Relaxed structures: P63/mmc Co(0001) on P3121 B2O3(01-11)

7 cells of Co(0001) on 1 of B2O3(01-11), with [1-100] along [2-1-10]; the film is strained by +4.3% and +1.2% in the plane and −3.1% along its normal. The learned potential PET-MAD placed the film on the substrate, for up to three pairs of terminations. DFT then relaxed up to 6 Å on each side of the interface, with the rest of the substrate held and the rest of the film rigid, and the same atoms of each slab alone.

The interface (30 B, 42 Co and 45 O atoms), relaxed in r2SCAN+rVV10:
117
Lattice="4.3238 0 0 2.1619 9.0063 0 0 0 40.96" pbc="T T F"
O 2.57 7.676 6.658
O 0.463 1.023 6.947
B 6.315 8.814 7.105
O 4.031 5.937 7.186
O 1.55 4.587 7.493
B 4.513 4.744 7.572
B 3.13 6.853 7.606
B 2.34 3.559 7.907
O 3.711 3.671 7.894
O 5.212 8.745 7.939
B 0.723 1.622 8.159
O 1.827 2.389 8.366
O 2.824 7.083 8.939
B 3.348 0.27 9.16
O 4.375 1.181 9.286
O 4.47 5.863 10.086
B 3.411 6.724 10.121
O 4.808 8.847 10.245
O 1.846 4.427 10.706
O 3.703 3.112 11.148
B 5.137 5.228 11.096
B 2.342 3.252 11.189
O 2.838 7.156 11.297
B 4.495 2.049 11.483
O 1.535 2.202 11.537
B 2.959 0.071 11.554
O 4 0.864 11.948
O 4.848 5.508 12.406
B 3.355 7.589 12.497
O 4.427 8.443 12.554
O 2.265 4.308 13.497
B 5.517 5.161 13.554
O 2.686 7.243 13.645
O 4 2.881 14.103
O 1.535 1.542 14.514
B 2.959 3.673 14.497
B 4.495 1.696 14.568
O 4.971 5.597 14.728
B 2.334 0.492 14.888
O 3.697 0.645 14.942
B 2.959 7.521 14.96
O 4 8.313 15.354
O 2.686 3.951 15.812
B 5.517 6.032 15.902
O 2.265 6.886 15.959
O 4.427 2.751 16.903
B 3.355 3.604 16.959
O 4.848 5.686 17.05
O 1.838 1.324 17.509
B 0.781 2.097 17.9
O 5.852 8.989 17.934
B 2.325 0.14 17.989
O 2.815 4.051 18.129
B 2.334 7.939 18.289
O 3.697 8.083 18.345
B 5.136 5.959 18.364
O 1.842 6.76 18.771
O 4.799 2.347 19.214
B 3.395 4.448 19.301
O 4.456 5.312 19.366
O 2.219 1.087 20.231
B 1.137 1.949 20.349
O 2.756 4.055 20.442
O 6.088 8.776 21.197
B 2.846 0.596 21.355
O 3.637 7.397 21.468
B 2.265 7.558 21.516
O 0.673 2.374 21.557
B 3.064 4.227 21.757
B 4.44 6.335 21.804
O 5.804 6.484 21.833
O 3.978 5.125 22.245
O 2.452 1.086 22.564
B 1.599 2.286 22.655
O 2.452 3.468 22.7
Co 2.218 0.972 24.603
Co 4.462 2.309 24.592
Co 2.204 3.629 24.666
Co 4.311 4.947 24.666
Co 2.147 6.216 24.744
Co 4.324 7.488 24.777
Co 2.176 8.741 24.763
Co 2.849 2.315 26.515
Co 5.014 3.618 26.542
Co 0.718 1.064 26.571
Co 2.861 4.887 26.578
Co 5.005 6.167 26.607
Co 2.842 7.473 26.633
Co 5.016 8.789 26.613
Co 2.209 1.033 28.602
Co 4.363 2.312 28.576
Co 2.199 3.589 28.576
Co 4.367 4.873 28.604
Co 2.219 6.163 28.61
Co 4.393 7.458 28.607
Co 2.221 8.75 28.606
Co 0.727 1.025 30.534
Co 2.889 2.312 30.534
Co 5.051 3.598 30.534
Co 2.889 4.885 30.534
Co 5.051 6.171 30.534
Co 2.889 7.458 30.534
Co 5.051 8.745 30.534
Co 2.168 1.025 32.474
Co 4.33 2.312 32.474
Co 2.168 3.598 32.474
Co 4.33 4.885 32.474
Co 2.168 6.171 32.474
Co 4.33 7.458 32.474
Co 2.168 8.745 32.474
Co 0.727 1.025 34.414
Co 2.889 2.312 34.414
Co 5.051 3.598 34.414
Co 2.889 4.885 34.414
Co 5.051 6.171 34.414
Co 2.889 7.458 34.414
Co 5.051 8.745 34.414

The slab of P3121 B2O3(01-11) alone (30 B and 45 O atoms), relaxed in r2SCAN+rVV10:
75
Lattice="4.3238 0 0 2.1619 9.0063 0 0 0 30.24" pbc="T T F"
O 2.57 7.676 7.054
O 0.463 1.023 7.343
B 6.315 8.814 7.5
O 4.031 5.937 7.581
O 1.55 4.587 7.888
B 4.513 4.744 7.967
B 3.13 6.853 8.002
B 2.34 3.559 8.302
O 3.711 3.671 8.289
O 5.212 8.745 8.335
B 0.723 1.622 8.554
O 1.827 2.389 8.762
O 2.824 7.083 9.334
B 3.348 0.27 9.556
O 4.375 1.181 9.681
O 4.47 5.863 10.482
B 3.411 6.724 10.517
O 4.808 8.847 10.64
O 1.846 4.427 11.101
O 3.703 3.112 11.543
B 5.137 5.228 11.491
B 2.342 3.252 11.584
O 2.838 7.156 11.693
B 2.959 0.071 11.95
B 4.495 2.049 11.878
O 1.535 2.202 11.932
O 4 0.864 12.343
O 4.848 5.508 12.802
B 3.355 7.589 12.892
O 4.427 8.443 12.949
O 2.265 4.308 13.893
B 5.517 5.161 13.949
O 2.686 7.243 14.04
O 4 2.881 14.499
O 1.535 1.542 14.91
B 2.959 3.673 14.892
B 4.495 1.696 14.964
O 4.971 5.597 15.124
B 2.334 0.492 15.284
O 3.697 0.645 15.338
B 2.959 7.521 15.355
O 4 8.313 15.749
O 2.686 3.951 16.207
B 5.517 6.032 16.298
O 2.265 6.886 16.355
O 4.427 2.751 17.298
B 3.355 3.604 17.355
O 4.848 5.686 17.446
O 1.838 1.324 17.904
B 0.763 2.073 18.279
O 5.861 8.989 18.303
B 2.333 0.137 18.376
O 2.831 4.041 18.548
B 2.338 7.934 18.661
O 3.699 8.077 18.704
B 5.14 5.958 18.759
O 1.845 6.764 19.154
O 4.762 2.3 19.593
B 3.409 4.457 19.726
O 4.473 5.316 19.765
O 2.197 1.002 20.544
B 1.156 1.899 20.674
O 2.818 4.089 20.904
O 6.142 8.791 21.46
B 2.876 0.557 21.664
O 0.867 2.435 21.9
O 3.694 7.502 21.922
B 2.321 7.613 21.91
B 3.114 4.323 22.236
B 4.493 6.427 22.259
O 5.857 6.585 22.323
B 1.971 2.365 22.73
O 4.005 5.242 22.665
O 2.62 1.153 22.872
O 2.547 3.506 23.182

The strained slab of P63/mmc Co(0001) alone (42 Co atoms), relaxed in r2SCAN+rVV10:
42
Lattice="4.3238 0 0 2.1619 9.0063 0 0 0 23.04" pbc="T T F"
Co 2.845 0.995 6.653
Co 0.683 2.282 6.653
Co 2.845 3.568 6.653
Co 5.007 4.855 6.653
Co 2.845 6.142 6.653
Co 5.007 7.428 6.653
Co 2.845 8.715 6.653
Co 1.369 1.002 8.538
Co 3.531 2.288 8.538
Co 1.369 3.575 8.538
Co 3.531 4.861 8.538
Co 5.693 6.148 8.538
Co 3.531 7.434 8.538
Co 5.693 8.721 8.538
Co 2.868 0.986 10.558
Co 0.706 2.272 10.558
Co 2.868 3.559 10.558
Co 5.03 4.845 10.558
Co 2.868 6.132 10.558
Co 5.03 7.418 10.558
Co 2.868 8.705 10.558
Co 1.391 0.995 12.49
Co 3.553 2.281 12.49
Co 1.391 3.568 12.49
Co 3.553 4.854 12.49
Co 5.715 6.141 12.49
Co 3.553 7.428 12.49
Co 5.715 8.714 12.49
Co 2.833 0.995 14.43
Co 0.671 2.281 14.43
Co 2.833 3.568 14.43
Co 4.995 4.854 14.43
Co 2.833 6.141 14.43
Co 4.995 7.428 14.43
Co 2.833 8.714 14.43
Co 1.391 0.995 16.37
Co 3.553 2.281 16.37
Co 1.391 3.568 16.37
Co 3.553 4.854 16.37
Co 5.715 6.141 16.37
Co 3.553 7.428 16.37
Co 5.715 8.714 16.37
